Relaxed structures from a DFT study of one Ru atom on free-standing monolayer h-BN with a 21.8° tilt boundary of pentagons and heptagons, with N-N bonds

They can include metastable forms and reference structures, such as a clean host or a free molecule. Learned potentials proposed many of the starting structures, and made any amorphous part.

A slab (B48N48Ru), relaxed in r2SCAN+rVV10:
97
Lattice="13.253 0 0 0 19.338 0 0 0 14" pbc="T T F"
N 9.544 0.011 5.869
N 2.939 19.335 5.935
N 11.791 0.732 6.014
B 10.411 1.119 5.961
N 5.17 0.712 6.12
B 3.797 1.103 6.066
B 3.8 18.227 6.072
B 10.404 18.249 6.084
N 5.172 18.622 6.123
N 11.793 18.644 6.109
B 8.159 0.007 6.17
N 9.925 2.409 6.201
B 1.545 19.332 6.197
N 0.965 1.359 6.339
N 7.594 1.369 6.321
B 6.184 1.685 6.333
B 12.812 1.692 6.286
N 3.302 2.392 6.295
N 3.311 16.938 6.309
N 9.92 16.94 6.29
B 1.875 2.518 6.435
B 8.502 2.53 6.389
B 6.187 17.656 6.368
B 12.827 17.668 6.428
N 0.99 17.978 6.365
N 7.595 17.983 6.374
N 5.689 3.06 6.528
N 12.316 3.067 6.478
B 10.902 3.413 6.502
N 12.333 16.252 6.488
B 1.886 16.814 6.458
B 8.496 16.819 6.479
B 4.276 3.403 6.567
B 4.284 15.931 6.601
B 10.902 15.928 6.639
N 5.695 16.279 6.575
N 1.406 3.855 6.711
N 8.033 3.86 6.693
N 1.416 15.476 6.749
B 6.621 4.133 6.768
B 13.248 4.136 6.752
B 0.008 15.186 6.792
B 6.625 15.205 6.831
N 8.035 15.483 6.777
N 3.795 4.718 6.892
N 10.422 4.722 6.852
B 8.987 4.925 6.934
N 3.802 14.616 6.932
N 10.418 14.598 6.928
B 2.359 4.92 6.959
B 2.366 14.412 6.997
B 8.987 14.408 7.008
N 6.152 5.471 7.07
N 12.779 5.473 7.054
B 4.746 5.781 7.138
B 11.373 5.783 7.114
N 6.155 13.863 7.124
N 12.782 13.852 7.092
B 11.372 13.542 7.16
B 4.75 13.552 7.18
N 1.88 6.226 7.318
N 8.508 6.227 7.306
B 0.46 6.524 7.359
B 7.087 6.524 7.36
N 4.283 7.116 7.448
N 10.909 7.116 7.434
B 0.463 12.802 7.388
B 7.087 12.806 7.407
N 1.884 13.103 7.35
N 8.507 13.101 7.361
N 4.285 12.212 7.477
N 10.91 12.204 7.467
B 2.855 7.246 7.614
B 9.482 7.246 7.604
B 5.193 8.258 7.64
B 11.819 8.256 7.633
B 11.82 11.065 7.649
B 2.857 12.08 7.639
B 9.483 12.077 7.641
N 6.603 7.872 7.67
N 13.229 7.872 7.669
B 5.194 11.069 7.659
N 6.603 11.453 7.699
N 13.231 11.45 7.686
N 4.644 9.662 7.785
N 11.27 9.659 7.78
B 0.972 8.831 8.003
B 7.6 8.83 8.004
B 3.203 9.661 8.013
B 9.83 9.659 8.012
B 0.973 10.49 8.011
B 7.6 10.489 8.018
N 2.371 8.484 8.064
N 8.998 8.482 8.061
N 2.372 10.837 8.076
N 8.999 10.834 8.081
Ru 11.383 17.556 8.131

A slab (B48N48Ru), relaxed in r2SCAN+rVV10:
97
Lattice="13.253 0 0 0 19.338 0 0 0 14" pbc="T T F"
N 2.951 19.334 5.861
N 9.547 19.332 5.901
B 3.804 1.107 5.98
B 10.409 18.218 5.983
N 11.783 18.607 6.008
N 5.177 0.714 6.073
N 11.782 0.703 6.057
B 10.414 1.096 6.059
B 3.8 18.235 6.06
N 5.173 18.624 6.12
B 1.558 0.003 6.186
N 0.968 1.394 6.188
N 3.312 2.408 6.194
N 9.921 16.927 6.223
B 8.16 19.33 6.192
B 6.187 1.68 6.337
N 3.3 16.951 6.33
B 12.796 17.639 6.272
N 0.953 17.962 6.308
N 7.595 17.969 6.345
N 7.593 1.351 6.38
B 12.803 1.669 6.373
N 9.926 2.377 6.356
B 1.891 2.55 6.353
B 8.499 16.806 6.414
B 6.185 17.654 6.354
B 8.503 2.507 6.495
N 5.692 3.058 6.525
B 4.282 3.409 6.521
B 10.896 15.919 6.514
N 12.308 16.263 6.484
B 1.875 16.811 6.454
N 12.309 3.05 6.588
B 10.9 3.388 6.636
B 4.273 15.94 6.607
N 5.686 16.281 6.566
N 1.407 3.865 6.681
N 1.401 15.48 6.739
N 8.029 15.476 6.717
N 8.032 3.842 6.782
B 6.621 4.125 6.806
B 13.243 4.127 6.79
B 6.617 15.205 6.798
B 13.241 15.198 6.765
N 3.796 4.721 6.865
B 2.361 4.928 6.936
B 8.981 14.408 6.947
N 3.791 14.623 6.93
N 10.417 14.608 6.862
N 10.419 4.704 6.96
B 8.984 4.908 7.024
B 2.356 14.417 6.989
N 6.151 5.467 7.095
N 12.777 5.466 7.095
B 4.746 5.78 7.135
B 11.368 13.547 7.12
N 6.148 13.865 7.095
N 12.774 13.859 7.065
B 11.371 5.771 7.181
B 4.742 13.557 7.164
N 1.88 6.229 7.311
N 1.876 13.108 7.336
N 8.503 13.103 7.312
N 8.504 6.219 7.365
B 0.458 6.523 7.368
B 7.084 6.519 7.394
N 4.281 7.118 7.441
N 10.905 12.211 7.431
B 0.455 12.808 7.369
B 7.082 12.808 7.37
N 10.907 7.112 7.477
N 4.279 12.217 7.46
B 2.854 7.25 7.605
B 9.479 7.244 7.643
B 5.19 8.259 7.637
B 11.816 8.257 7.643
B 5.188 11.073 7.639
B 11.815 11.07 7.628
B 2.851 12.085 7.623
B 9.478 12.081 7.6
N 6.599 7.873 7.684
N 13.227 7.874 7.668
N 6.598 11.457 7.668
N 13.225 11.456 7.667
N 4.64 9.666 7.771
N 11.266 9.664 7.771
B 0.97 8.835 7.991
B 7.596 8.836 8.003
B 3.199 9.666 7.998
B 9.826 9.666 8
B 0.968 10.495 7.993
B 7.595 10.496 7.992
N 8.994 10.842 8.048
Ru 0.722 0.437 8.139
N 2.368 8.489 8.051
N 8.994 8.49 8.069
N 2.366 10.841 8.058

A slab (B48N48Ru), relaxed in r2SCAN+rVV10:
97
Lattice="13.253 0 0 0 19.338 0 0 0 14" pbc="T T F"
N 2.942 0 5.826
N 9.54 0 5.899
N 11.777 0.717 6.037
B 3.792 1.105 6.002
B 10.404 1.108 6.022
B 3.792 18.233 6.003
B 10.404 18.23 6.022
N 11.777 18.62 6.037
N 5.166 0.715 6.081
N 5.166 18.623 6.081
B 1.555 0 6.193
B 8.152 0 6.189
N 0.951 1.383 6.285
B 6.176 1.681 6.34
B 12.789 1.687 6.319
N 3.296 2.395 6.268
N 9.916 2.394 6.29
N 3.296 16.944 6.27
N 9.916 16.944 6.29
B 6.176 17.657 6.34
B 12.789 17.651 6.319
N 0.951 17.955 6.285
N 7.586 1.36 6.359
B 1.874 2.533 6.43
B 1.874 16.805 6.432
N 7.585 17.978 6.359
B 8.492 2.519 6.454
N 5.68 3.056 6.547
N 12.3 3.06 6.545
N 5.68 16.282 6.548
N 12.3 16.278 6.546
B 8.492 16.819 6.455
B 4.267 3.4 6.573
B 10.889 3.403 6.581
B 4.267 15.938 6.575
B 10.889 15.935 6.581
N 1.397 3.857 6.741
N 1.397 15.482 6.742
N 8.022 3.851 6.752
B 6.61 4.127 6.806
B 13.235 4.13 6.799
B 6.61 15.211 6.807
B 13.235 15.209 6.8
N 8.022 15.487 6.752
N 3.785 4.713 6.916
N 10.409 4.716 6.919
N 3.785 14.625 6.918
N 10.409 14.622 6.92
B 2.35 4.92 6.987
B 8.974 4.918 6.991
B 2.35 14.418 6.988
B 8.974 14.42 6.992
N 6.141 5.468 7.102
N 12.767 5.469 7.1
N 6.141 13.87 7.103
N 12.767 13.869 7.101
B 4.736 5.778 7.163
B 11.361 5.779 7.163
B 4.736 13.56 7.164
B 11.361 13.559 7.163
N 1.87 6.227 7.343
N 8.495 6.226 7.344
N 1.87 13.112 7.345
N 8.495 13.112 7.345
B 0.448 6.524 7.386
B 7.074 6.523 7.388
B 0.448 12.814 7.387
B 7.074 12.815 7.389
N 4.271 7.117 7.463
N 10.898 7.118 7.463
N 4.271 12.221 7.464
N 10.898 12.22 7.464
B 2.844 7.25 7.628
B 9.47 7.25 7.627
B 5.181 8.261 7.646
B 11.807 8.261 7.646
B 5.181 11.077 7.646
B 11.807 11.077 7.646
B 2.844 12.088 7.629
B 9.47 12.088 7.628
N 6.59 7.876 7.681
N 13.217 7.876 7.68
N 6.59 11.462 7.681
N 13.217 11.462 7.681
N 4.632 9.669 7.779
N 11.258 9.669 7.778
B 0.961 8.839 8.001
B 7.587 8.839 8
B 3.191 9.669 8.006
B 9.817 9.669 8.004
B 0.961 10.499 8.001
B 7.587 10.499 8
N 2.359 8.493 8.063
N 8.985 8.493 8.062
N 2.359 10.845 8.063
N 8.985 10.845 8.062
Ru 0.824 0.001 8.174

A slab (B48N48Ru), relaxed in r2SCAN+rVV10:
97
Lattice="13.253 0 0 0 19.338 0 0 0 14" pbc="T T F"
Ru 11.736 17.335 5.124
N 9.538 0.009 6.599
B 10.41 18.211 6.631
N 2.938 0.002 6.729
B 10.397 1.102 6.834
N 11.797 18.644 6.837
N 5.169 0.714 6.922
N 11.78 0.724 6.898
B 3.797 1.107 6.87
B 3.798 18.231 6.863
N 5.169 18.624 6.92
B 8.166 0.001 6.954
B 12.83 17.641 7.028
B 1.542 19.334 6.984
N 0.964 1.357 7.143
B 12.808 1.682 7.149
N 3.3 2.394 7.108
N 9.921 2.382 7.138
N 3.308 16.94 7.092
N 9.92 16.944 7.079
N 0.985 17.976 7.13
N 7.594 17.978 7.141
N 7.594 1.357 7.174
B 6.186 1.679 7.168
B 1.882 16.815 7.23
B 6.187 17.657 7.15
B 1.874 2.517 7.255
B 8.497 2.514 7.285
N 12.309 16.268 7.335
B 8.499 16.82 7.253
N 5.687 3.053 7.374
N 12.312 3.05 7.377
B 4.275 3.4 7.4
B 10.898 3.389 7.424
B 4.28 15.933 7.38
B 10.889 15.934 7.385
N 5.691 16.281 7.356
N 1.406 15.477 7.511
N 1.403 3.849 7.555
N 8.029 3.847 7.581
B 6.617 4.125 7.63
B 13.244 4.124 7.625
B 6.62 15.211 7.622
B 13.248 15.195 7.578
N 8.031 15.49 7.576
N 3.793 4.714 7.73
N 3.795 14.617 7.704
N 10.416 14.625 7.747
N 10.419 4.705 7.756
B 2.357 4.915 7.8
B 8.982 4.91 7.823
B 2.359 14.413 7.764
B 8.981 14.423 7.82
N 6.149 5.466 7.92
N 12.775 5.463 7.923
N 6.15 13.869 7.914
N 12.775 13.862 7.888
B 4.743 5.777 7.977
B 11.369 5.772 7.99
B 4.745 13.555 7.96
B 11.368 13.558 7.976
N 1.878 13.106 8.122
N 1.877 6.223 8.156
N 8.504 6.221 8.167
B 0.456 6.52 8.203
B 7.083 6.521 8.206
B 0.457 12.807 8.174
B 7.082 12.815 8.206
N 8.503 13.114 8.17
N 4.279 7.117 8.274
N 10.906 7.113 8.282
N 4.28 12.216 8.258
N 10.905 12.22 8.279
B 2.852 7.247 8.439
B 9.478 7.246 8.446
B 2.852 12.085 8.417
B 9.478 12.089 8.448
N 6.599 7.875 8.493
N 13.225 7.873 8.493
B 5.189 8.26 8.456
B 11.815 8.258 8.459
B 5.189 11.074 8.451
B 11.815 11.074 8.453
N 6.599 11.46 8.494
N 13.225 11.458 8.476
N 4.64 9.667 8.585
N 11.266 9.667 8.588
B 0.968 8.837 8.809
B 7.595 8.838 8.812
B 3.199 9.667 8.809
B 9.825 9.667 8.816
B 0.969 10.496 8.8
B 7.595 10.498 8.814
N 2.367 8.492 8.871
N 8.993 8.492 8.873
N 2.367 10.843 8.858
N 8.994 10.843 8.876

A slab (B48N48Ru), relaxed in r2SCAN+rVV10:
97
Lattice="13.253 0 0 0 19.338 0 0 0 14" pbc="T T F"
Ru 1.706 17.942 5.167
N 2.938 0.002 6.7
N 9.556 0.002 6.693
B 3.801 1.117 6.795
B 10.42 1.109 6.827
B 3.808 18.233 6.839
B 10.419 18.232 6.811
B 1.506 0.024 6.881
N 5.171 0.72 6.864
N 11.792 0.719 6.868
N 5.176 18.63 6.888
N 11.791 18.626 6.856
B 8.164 0.001 6.958
N 3.303 2.408 7.008
N 9.93 16.94 7.041
N 0.961 1.396 7.065
N 7.594 1.363 7.118
B 6.187 1.69 7.1
B 12.809 1.7 7.075
N 9.927 2.398 7.06
B 1.863 16.79 7.13
N 3.312 16.94 7.051
B 12.799 17.648 7.096
B 6.19 17.655 7.106
N 7.599 17.975 7.11
B 1.873 2.54 7.16
B 8.503 2.524 7.212
B 8.506 16.814 7.199
N 0.957 17.988 7.209
N 5.69 3.066 7.287
N 12.311 3.073 7.279
B 4.277 3.414 7.304
B 10.901 3.413 7.328
B 4.283 15.923 7.316
B 10.903 15.927 7.32
N 5.694 16.277 7.293
N 12.314 16.269 7.288
N 1.406 3.873 7.452
N 8.032 3.859 7.495
B 6.621 4.138 7.545
B 13.246 4.145 7.523
B 6.624 15.202 7.543
B 13.247 15.191 7.532
N 1.402 15.454 7.455
N 8.035 15.479 7.486
N 3.796 4.728 7.635
N 3.797 14.608 7.633
N 10.42 4.726 7.659
B 2.359 4.934 7.705
B 8.985 4.926 7.736
B 2.357 14.403 7.707
B 8.987 14.412 7.728
N 10.422 14.613 7.652
N 6.152 5.477 7.839
N 12.777 5.482 7.829
N 6.153 13.861 7.835
N 12.776 13.855 7.838
B 4.746 5.788 7.895
B 11.371 5.789 7.903
B 4.747 13.549 7.892
B 11.371 13.549 7.904
N 1.88 6.237 8.074
N 8.506 6.232 8.094
B 0.459 6.533 8.125
B 7.085 6.529 8.137
B 0.459 12.804 8.131
B 7.086 12.809 8.132
N 1.881 13.098 8.079
N 8.507 13.107 8.089
N 4.282 7.124 8.205
N 10.907 7.124 8.215
N 4.283 12.213 8.205
N 10.907 12.214 8.215
B 2.855 7.255 8.374
B 9.48 7.254 8.386
N 6.601 7.88 8.438
N 13.228 7.881 8.436
B 5.191 8.264 8.4
B 11.818 8.265 8.405
B 5.192 11.074 8.399
B 11.818 11.073 8.406
N 6.602 11.459 8.435
N 13.228 11.455 8.441
B 2.855 12.082 8.377
B 9.48 12.085 8.383
N 4.642 9.669 8.539
N 11.267 9.669 8.544
N 2.371 8.492 8.83
N 8.995 8.493 8.833
B 0.972 8.839 8.771
B 7.597 8.839 8.769
B 3.202 9.668 8.774
B 9.827 9.669 8.775
B 0.972 10.498 8.773
B 7.597 10.499 8.768
N 2.372 10.845 8.833
N 8.996 10.846 8.831

A slab (B48N48Ru), relaxed in r2SCAN+rVV10:
97
Lattice="13.253 0 0 0 19.338 0 0 0 14" pbc="T T F"
Ru 0.18 18.48 5.145
N 2.923 0.011 6.519
B 1.484 0.015 6.739
N 9.561 0.016 6.667
B 3.778 1.121 6.701
B 10.427 18.241 6.652
N 11.832 18.656 6.685
N 5.16 0.733 6.801
B 3.778 18.256 6.771
N 5.158 18.641 6.845
B 8.162 0.005 6.945
N 9.941 16.944 6.893
N 11.783 0.724 7.014
B 10.412 1.1 6.975
N 3.295 2.415 6.974
N 7.596 17.981 7.043
N 0.959 1.401 7.073
B 6.172 1.686 7.109
B 8.51 16.822 7.103
N 3.3 16.971 7.092
B 12.823 17.626 7.066
B 6.177 17.672 7.07
N 7.584 1.353 7.177
B 12.815 1.701 7.194
B 1.87 2.542 7.176
N 0.977 17.987 7.22
N 9.919 2.364 7.302
N 5.683 3.064 7.316
B 4.267 3.41 7.317
B 10.903 15.933 7.262
N 5.689 16.298 7.291
N 12.308 16.271 7.313
B 1.885 16.831 7.289
B 8.49 2.505 7.36
N 8.038 15.493 7.422
B 4.275 15.962 7.367
N 12.308 3.053 7.472
B 10.896 3.383 7.549
N 1.403 3.866 7.531
B 6.623 15.224 7.521
N 8.022 3.843 7.626
B 6.61 4.129 7.618
N 10.419 14.626 7.613
B 13.245 15.217 7.607
N 1.406 15.504 7.584
B 13.246 4.132 7.662
N 3.79 4.723 7.677
B 8.984 14.423 7.675
N 3.795 14.647 7.715
N 10.414 4.703 7.844
B 2.355 4.93 7.765
N 6.152 13.885 7.832
B 2.36 14.438 7.805
B 8.976 4.908 7.881
N 6.145 5.474 7.9
B 4.739 5.786 7.938
B 4.746 13.579 7.93
B 11.37 13.567 7.904
N 12.776 13.877 7.885
N 12.773 5.47 7.96
B 11.367 5.776 8.043
N 8.505 13.12 8.048
N 1.877 6.236 8.134
B 7.084 12.826 8.107
N 1.879 13.128 8.144
N 8.498 6.225 8.194
B 0.456 6.532 8.204
B 7.077 6.527 8.202
N 4.278 7.128 8.234
N 4.281 12.238 8.234
N 10.906 12.229 8.205
B 0.458 12.826 8.181
N 10.903 7.121 8.309
B 2.852 7.261 8.405
B 5.187 8.272 8.418
B 5.189 11.091 8.401
B 11.816 11.088 8.419
N 6.599 11.475 8.412
B 2.855 12.103 8.412
B 9.477 12.098 8.352
B 9.474 7.255 8.461
N 6.595 7.886 8.47
N 13.225 7.888 8.485
B 11.814 8.27 8.459
N 4.641 9.683 8.542
N 13.225 11.473 8.469
N 11.265 9.681 8.564
B 7.592 10.515 8.742
N 2.37 8.506 8.84
B 0.971 8.852 8.788
B 7.59 8.855 8.776
B 3.201 9.682 8.777
B 9.822 9.684 8.777
B 0.972 10.512 8.786
N 2.371 10.858 8.84
N 8.99 10.861 8.8
N 8.988 8.511 8.855

A slab (B48N48Ru), relaxed in r2SCAN+rVV10:
97
Lattice="13.253 0 0 0 19.338 0 0 0 14" pbc="T T F"
N 2.938 19.321 5.943
N 9.543 19.307 5.878
B 10.41 18.199 5.983
N 11.79 18.587 6.03
N 5.17 0.698 6.124
N 11.792 0.676 6.106
B 3.799 1.092 6.067
B 10.403 1.07 6.079
B 3.796 18.216 6.089
N 5.169 18.608 6.138
N 9.924 16.912 6.238
B 1.544 19.326 6.205
B 8.158 19.313 6.18
N 3.31 2.384 6.29
N 9.919 2.381 6.273
N 3.301 16.93 6.332
B 12.811 17.63 6.312
N 7.593 17.953 6.346
N 0.989 1.344 6.359
N 7.594 1.339 6.369
B 6.186 1.666 6.359
B 12.826 1.654 6.417
B 1.885 2.508 6.44
B 8.501 16.793 6.425
B 6.183 17.637 6.361
N 0.964 17.963 6.361
B 8.495 2.504 6.461
N 12.332 3.07 6.466
B 10.901 15.91 6.543
N 12.315 16.256 6.516
B 1.874 16.804 6.47
N 5.694 3.044 6.554
B 4.282 3.393 6.576
B 10.901 3.396 6.614
B 4.275 15.921 6.609
N 5.688 16.264 6.568
N 1.415 3.848 6.723
N 8.034 3.842 6.75
N 8.032 15.465 6.737
B 0.007 4.138 6.766
B 6.623 4.119 6.805
B 6.62 15.191 6.812
B 13.246 15.189 6.794
N 1.405 15.469 6.754
N 3.8 4.709 6.904
N 10.417 4.728 6.896
N 3.794 14.607 6.938
N 10.421 14.602 6.899
B 2.365 4.913 6.969
B 8.986 4.917 6.978
B 2.358 14.405 7.004
B 8.985 14.4 6.98
N 6.154 5.461 7.097
N 12.78 5.473 7.064
B 11.371 5.782 7.133
N 6.151 13.853 7.115
N 12.778 13.851 7.097
B 4.749 5.772 7.155
B 4.745 13.544 7.181
B 11.372 13.541 7.157
N 1.883 6.221 7.325
N 8.505 6.224 7.334
N 8.507 13.097 7.35
B 0.461 6.521 7.366
B 7.086 6.518 7.385
N 10.909 7.119 7.447
B 0.458 12.8 7.398
B 7.085 12.799 7.401
N 1.879 13.098 7.36
N 4.284 7.11 7.46
N 4.282 12.206 7.483
N 10.908 12.206 7.469
B 2.856 7.241 7.622
B 9.481 7.245 7.622
B 11.819 8.256 7.641
B 2.854 12.076 7.649
B 9.481 12.075 7.64
N 6.602 7.868 7.687
N 13.229 7.871 7.674
B 5.192 8.252 7.653
B 5.192 11.063 7.665
B 11.818 11.065 7.657
N 6.602 11.449 7.7
N 13.228 11.449 7.697
N 4.643 9.658 7.794
N 11.269 9.66 7.788
B 0.972 8.828 8.009
B 7.599 8.828 8.016
B 3.202 9.657 8.022
B 9.829 9.659 8.021
B 0.971 10.487 8.021
B 7.599 10.488 8.023
Ru 11.383 1.788 8.122
N 2.371 8.48 8.07
N 8.998 8.483 8.074
N 2.37 10.833 8.087
N 8.997 10.835 8.085

A slab (B48N48Ru), relaxed in r2SCAN+rVV10:
97
Lattice="13.253 0 0 0 19.338 0 0 0 14" pbc="T T F"
B 12.801 1.831 5.875
N 12.323 3.212 5.889
N 11.837 0.804 5.966
N 9.917 2.374 5.992
B 10.88 3.458 6.016
N 3.304 2.399 6.146
B 3.779 1.084 6.195
N 0.945 1.421 6.165
B 1.883 2.572 6.162
N 1.411 3.935 6.22
B 0.004 4.26 6.181
N 5.153 0.698 6.311
B 10.47 1.086 6.276
B 8.51 2.523 6.251
N 5.697 3.06 6.341
B 4.29 3.422 6.308
N 10.41 4.784 6.325
N 2.895 19.322 6.272
B 1.473 -0.001 6.406
N 7.616 1.355 6.416
B 6.198 1.667 6.352
N 8.034 3.881 6.371
B 6.625 4.152 6.475
N 3.803 4.763 6.494
B 2.369 4.985 6.501
B 8.98 4.965 6.51
N 12.779 5.577 6.509
B 3.771 18.235 6.483
N 5.152 18.62 6.474
B 11.364 5.846 6.611
B 8.231 0.029 6.719
N 6.153 5.499 6.724
N 3.272 16.958 6.732
B 4.751 5.814 6.781
B 1.836 16.827 6.83
B 6.191 17.682 6.755
N 0.897 17.988 6.765
N 9.657 0.076 6.907
N 1.882 6.282 6.874
N 8.505 6.259 6.913
B 0.461 6.584 6.927
N 5.683 16.302 6.94
N 7.607 18.018 6.865
B 7.086 6.543 7.03
B 4.265 15.948 6.955
N 4.283 7.135 7.139
N 10.902 7.142 7.057
B 6.614 15.215 7.132
B 13.236 15.164 7.12
N 1.39 15.471 7.06
N 8.027 15.497 7.132
N 12.299 16.239 7.091
B 8.508 16.863 7.066
B 2.351 14.402 7.243
N 3.788 14.614 7.199
B 10.884 15.947 7.211
N 9.926 17.016 7.243
B 12.779 17.608 7.207
B 2.855 7.258 7.294
B 9.479 7.253 7.273
N 12.768 13.812 7.285
N 6.145 13.855 7.334
B 8.97 14.408 7.3
N 10.404 14.601 7.257
N 6.601 7.864 7.434
N 13.226 7.881 7.382
B 5.191 8.25 7.439
B 11.812 8.254 7.378
B 4.74 13.54 7.375
B 11.36 13.52 7.355
B 10.468 18.318 7.371
B 0.455 12.759 7.521
N 1.874 13.072 7.514
N 8.494 13.075 7.533
N 4.276 12.186 7.592
N 10.896 12.169 7.556
B 7.075 12.782 7.557
N 4.636 9.629 7.711
N 11.259 9.624 7.673
B 5.186 11.036 7.693
B 11.812 11.025 7.657
N 13.223 11.398 7.738
B 9.471 12.036 7.741
B 0.967 8.785 7.848
N 6.595 11.413 7.764
B 2.849 12.041 7.754
N 11.832 18.479 7.844
Ru 12.436 0.964 7.854
N 2.365 8.434 7.879
N 8.997 8.429 7.868
B 7.598 8.782 7.856
B 3.197 9.61 7.949
B 9.823 9.606 7.923
B 0.968 10.429 8.02
B 7.593 10.432 8.019
N 2.366 10.775 8.125
N 8.992 10.77 8.11

A slab (B48N48Ru, net moment 2 μB), relaxed in r2SCAN+rVV10:
97
Lattice="13.253 0 0 0 19.338 0 0 0 14" pbc="T T F"
B 12.806 1.908 5.715
N 12.316 3.255 5.71
N 0.998 1.57 5.773
B 1.952 2.679 5.839
N 3.358 2.384 5.887
N 1.449 4.012 5.923
B 3.813 1.042 6.046
B 10.894 3.45 5.988
B 0.018 4.304 5.956
B 1.538 0.257 6.136
N 11.93 0.842 6.06
N 9.974 2.325 6.1
N 2.904 19.264 6.144
B 4.331 3.405 6.166
N 5.728 3.023 6.318
N 3.835 4.756 6.341
N 10.422 4.774 6.292
B 2.405 5.031 6.288
N 12.792 5.603 6.346
N 5.156 0.657 6.369
B 10.526 1.025 6.361
B 6.219 1.625 6.42
B 8.553 2.474 6.352
N 8.067 3.836 6.415
N 7.645 1.316 6.549
B 6.656 4.114 6.475
B 8.999 4.939 6.513
B 11.376 5.85 6.532
N 6.176 5.466 6.692
B 4.776 5.799 6.695
N 1.904 6.309 6.696
B 0.477 6.604 6.776
B 3.699 18.242 6.79
N 5.105 18.617 6.766
N 8.516 6.234 6.891
B 8.264 19.335 6.893
N 9.718 0.014 6.973
B 7.099 6.517 7.006
N 10.913 7.133 7.02
N 4.303 7.122 7.056
B 6.163 17.705 7.129
B 9.489 7.233 7.243
B 2.873 7.258 7.174
N 7.6 18.028 7.191
Ru 13.237 0.269 7.316
N 13.236 7.876 7.298
N 6.605 7.835 7.409
B 5.199 8.231 7.419
B 11.819 8.244 7.365
N 5.648 16.344 7.427
N 3.209 17.056 7.392
B 8.493 16.884 7.544
B 6.585 15.246 7.592
N 8.002 15.52 7.623
B 4.22 16.02 7.553
N 6.121 13.874 7.735
B 10.489 18.354 7.694
N 2.375 8.407 7.797
N 8.997 8.402 7.836
B 0.978 8.753 7.807
B 7.597 8.751 7.838
N 4.642 9.605 7.761
N 11.262 9.598 7.751
B 4.718 13.566 7.816
B 8.937 14.416 7.798
N 3.766 14.665 7.805
B 1.801 16.873 7.784
N 9.895 17.054 7.842
B 5.174 11.023 7.866
B 11.805 11.003 7.899
N 6.58 11.392 7.933
N 4.265 12.185 7.912
N 10.885 12.155 7.913
B 7.051 12.777 7.855
N 8.468 13.065 7.876
B 2.337 14.42 7.938
N 10.362 14.605 7.92
B 3.203 9.568 7.986
B 9.819 9.571 7.964
N 13.216 11.358 8.04
B 9.451 12.014 8.004
B 0.446 12.736 8.046
N 1.866 13.062 8.048
B 11.338 13.523 7.956
N 12.752 13.802 8.018
N 1.377 15.494 7.984
B 10.821 15.952 8.029
B 7.579 10.389 8.085
B 2.845 12.011 8.096
B 13.218 15.156 8.09
N 0.827 17.919 8.063
B 0.971 10.366 8.158
N 8.974 10.715 8.202
N 12.232 16.173 8.22
N 11.79 18.594 8.236
N 2.369 10.703 8.286
B 12.701 17.508 8.29

A slab (B48N48Ru), relaxed in r2SCAN+rVV10:
97
Lattice="13.253 0 0 0 19.338 0 0 0 14" pbc="T T F"
Ru 13.154 19.225 5.103
N 11.759 17.983 5.54
N 11.845 1.208 5.713
N 0.823 17.337 5.658
B 12.713 17.001 5.95
B 10.442 18.098 6.104
B 1.502 0.385 6.196
B 10.484 1.188 6.177
N 9.663 19.325 6.216
N 0.982 1.747 6.271
B 12.78 2.105 6.268
B 1.818 16.546 6.327
N 2.854 0.054 6.425
N 3.255 16.868 6.498
B 3.701 18.213 6.481
B 3.771 1.147 6.635
B 8.258 19.33 6.647
N 9.967 2.414 6.746
B 1.928 2.781 6.683
N 12.244 15.9 6.694
N 9.916 16.887 6.685
N 5.092 18.614 6.671
N 5.131 0.712 6.752
N 3.33 2.484 6.76
N 12.324 3.321 6.848
N 7.606 17.99 6.849
N 7.641 1.346 6.881
B 6.206 1.659 6.946
N 1.388 15.274 6.93
B 6.163 17.665 6.867
B 8.547 2.518 7.014
B 10.894 3.499 7.029
B 10.839 15.794 6.976
B 4.242 15.907 6.966
B 8.504 16.811 6.986
N 1.44 4.055 7.103
B 13.236 14.97 7.113
N 5.665 16.28 7.061
N 5.72 3.052 7.186
B 4.317 3.449 7.156
B 0.021 4.323 7.227
N 8.068 3.841 7.408
B 2.351 14.322 7.413
N 3.784 14.583 7.358
B 6.599 15.224 7.419
N 8.018 15.504 7.408
B 6.654 4.122 7.475
N 3.829 4.767 7.511
N 10.426 4.761 7.535
B 2.399 5.035 7.544
N 10.379 14.579 7.577
B 8.996 4.932 7.672
N 12.795 5.58 7.719
B 4.735 13.557 7.747
N 12.765 13.755 7.712
B 8.95 14.423 7.712
N 6.179 5.467 7.797
B 4.778 5.806 7.839
B 11.377 5.83 7.829
N 6.139 13.883 7.755
B 11.348 13.522 7.861
N 1.906 6.29 8.035
N 1.88 13.072 7.973
N 8.519 6.228 8.084
B 7.101 6.526 8.115
B 0.481 6.596 8.1
N 4.28 12.224 8.121
B 0.462 12.757 8.086
B 7.064 12.837 8.13
N 8.482 13.133 8.14
N 4.305 7.136 8.185
N 10.913 7.14 8.226
B 2.86 12.084 8.331
N 10.89 12.218 8.279
B 2.883 7.285 8.386
B 9.483 7.26 8.392
N 6.613 7.88 8.412
B 5.207 8.278 8.382
B 5.19 11.093 8.364
N 6.592 11.48 8.432
B 9.458 12.105 8.444
N 13.242 7.913 8.497
B 11.823 8.283 8.454
N 4.653 9.683 8.527
B 11.811 11.079 8.476
N 13.23 11.443 8.506
N 11.26 9.678 8.61
N 8.99 8.498 8.842
B 7.594 8.846 8.759
B 3.222 9.687 8.808
B 9.815 9.68 8.815
B 7.581 10.512 8.776
N 2.4 8.503 8.897
B 0.997 8.852 8.863
B 0.99 10.509 8.859
N 2.391 10.867 8.871
N 8.977 10.857 8.875
